Relaxed structures: Rh(001) on ZrN(110) (rock salt structure)

The metal film is strained to fit the substrate, and the learned potential PET-MAD placed it. DFT then relaxed the substrate's upper half and the film's two nearest planes, with the rest of the film rigid.

The substrate's slab alone (18 N and 18 Zr atoms), relaxed in r2SCAN+rVV10:
36
Lattice="3.2365 4.5771 0 -6.4731 4.5771 0 0 0 26.7666" pbc="T T F"
Zr -1.617 2.29 5.529
Zr 1.619 2.29 5.529
N -4.854 4.578 5.5
N -1.617 4.578 5.5
N 1.619 4.578 5.5
Zr -1.617 6.867 5.529
Zr 0.001 0.001 6.931
Zr -3.235 4.578 6.931
Zr 0.001 4.578 6.931
N -3.236 2.29 6.994
N 0.001 2.29 6.994
N -3.236 6.867 6.994
Zr -1.618 2.289 8.633
Zr 1.618 2.289 8.633
N -4.855 4.577 8.634
N -1.618 4.577 8.634
N 1.618 4.577 8.634
Zr -1.618 6.866 8.633
N -3.236 2.289 10.249
N 0.001 2.289 10.249
N -3.236 6.866 10.249
Zr 0.001 0 10.292
Zr -3.236 4.577 10.292
Zr 0.001 4.577 10.292
N -4.855 4.577 11.918
N -1.618 4.577 11.918
N 1.618 4.577 11.918
Zr -1.618 2.288 11.965
Zr 1.618 2.288 11.965
Zr -1.618 6.865 11.965
Zr 0 0 13.375
N -3.236 2.289 13.401
N 0 2.289 13.401
Zr -3.236 4.577 13.375
Zr 0 4.577 13.375
N -3.236 6.866 13.401

The strained film alone (24 Rh atoms), relaxed in r2SCAN+rVV10:
24
Lattice="3.2365 4.5771 0 -6.4731 4.5771 0 0 0 26.7666" pbc="T T F"
Rh -0.98 2.604 15.752
Rh -3.138 4.13 15.752
Rh 0.638 4.893 15.752
Rh -5.295 5.655 15.752
Rh -1.519 6.418 15.752
Rh -3.677 7.944 15.752
Rh -0.713 0.698 17.54
Rh -2.87 2.224 17.54
Rh 0.905 2.986 17.54
Rh -5.028 3.749 17.54
Rh -1.252 4.512 17.54
Rh -3.41 6.038 17.54
Rh -0.983 2.606 19.4
Rh -3.14 4.131 19.4
Rh 0.636 4.894 19.4
Rh -5.298 5.657 19.4
Rh -1.522 6.42 19.4
Rh -3.68 7.946 19.4
Rh -0.713 0.699 21.294
Rh -2.87 2.224 21.294
Rh 0.905 2.987 21.294
Rh -5.028 3.75 21.294
Rh -1.252 4.513 21.294
Rh -3.41 6.038 21.294
